Relaxed structures: Fm-3m Pt(100) on Amm2 BaTiO3(100)

2 cells of Pt(100) on 1 of BaTiO3(100), with [010] along [011]; the film is strained by +2.1% and +1.8% in the plane and −3.3% along its normal. The learned potential PET-MAD placed the film on the substrate, for up to three pairs of terminations. DFT then relaxed up to 6 Å on each side of the interface, with the rest of the substrate held and the rest of the film rigid, and the same atoms of each slab alone.

The interface (Ba5O15Pt12Ti5), relaxed in r2SCAN+rVV10:
37
Lattice="4.0134 0 0 0.0106 4.0134 0 0 0 43.2" pbc="T T F"
O 2.067 2.065 6.927
Ba 0.015 4.011 6.975
O 2.048 0.068 8.834
O 0.071 2.046 8.834
Ti 1.984 1.973 8.819
Ba 0.006 0.003 10.871
O 2.067 2.062 10.862
O 2.055 0.081 12.832
Ti 1.97 1.965 12.832
O 0.087 2.055 12.832
Ba 0.005 0.005 14.818
O 2.067 2.062 14.818
O 2.055 0.081 16.804
Ti 1.97 1.965 16.804
O 0.087 2.055 16.804
Ba 0.005 0.005 18.79
O 2.067 2.062 18.79
O 2.058 0.087 20.772
Ti 1.969 1.965 20.769
O 0.093 2.057 20.772
Ba 0.02 0.025 22.761
O 2.061 2.051 22.759
O 2.051 0.02 24.665
O 0.062 2.032 24.665
Ti 2.029 2.058 24.727
Pt 1.969 0.09 26.761
Pt 3.978 2.095 26.762
Pt 0.015 0.052 28.737
Pt 2.028 2.058 28.724
Pt 2.025 0.049 30.608
Pt 0.025 2.057 30.608
Pt 0.017 0.05 32.464
Pt 2.029 2.057 32.464
Pt 2.026 0.05 34.36
Pt 0.024 2.057 34.36
Pt 0.019 0.051 36.209
Pt 2.031 2.058 36.209

The strained slab of Fm-3m Pt(100) alone (Pt12), relaxed in r2SCAN+rVV10:
12
Lattice="4.0134 0 0 0.0106 4.0134 0 0 0 22.4" pbc="T T F"
Pt 2.066 0.019 6.567
Pt 0.064 2.026 6.567
Pt 0.059 0.019 8.393
Pt 2.071 2.026 8.393
Pt 2.065 0.019 10.262
Pt 0.064 2.026 10.262
Pt 0.058 0.019 12.147
Pt 2.071 2.026 12.147
Pt 2.067 0.019 14.043
Pt 0.066 2.026 14.043
Pt 0.06 0.02 15.892
Pt 2.072 2.027 15.892

The interface (Ba5O15Pt12Ti5), relaxed in r2SCAN+rVV10:
37
Lattice="4.0134 0 0 0.0106 4.0134 0 0 0 44.8" pbc="T T F"
O 2.101 0.146 7.245
O 0.157 2.097 7.244
Ti 1.956 1.95 7.365
Ba 0.008 0.006 9.162
O 2.075 2.068 9.244
O 2.066 0.1 11.231
Ti 1.951 1.947 11.247
O 0.108 2.064 11.23
Ba 0.005 0.005 13.211
O 2.067 2.062 13.211
O 2.055 0.081 15.197
Ti 1.97 1.965 15.197
O 0.087 2.055 15.197
Ba 0.005 0.005 17.183
O 2.067 2.062 17.183
O 2.055 0.081 19.169
Ti 1.97 1.965 19.169
O 0.087 2.055 19.169
O 2.066 2.06 21.115
Ba 0.01 0.011 21.157
O 2.048 0.062 23.158
O 0.07 2.048 23.158
Ti 1.99 1.99 23.21
Ba 0.004 0.009 25.117
O 2.066 2.058 25.059
Pt 1.948 0.007 28.194
Pt 3.961 2.014 28.193
Pt 3.954 0.007 30.037
Pt 1.952 2.013 30.029
Pt 1.947 0.006 31.901
Pt 3.958 2.013 31.901
Pt 3.953 0.006 33.783
Pt 1.952 2.013 33.783
Pt 1.948 0.006 35.679
Pt 3.96 2.013 35.679
Pt 3.955 0.007 37.528
Pt 1.954 2.014 37.528
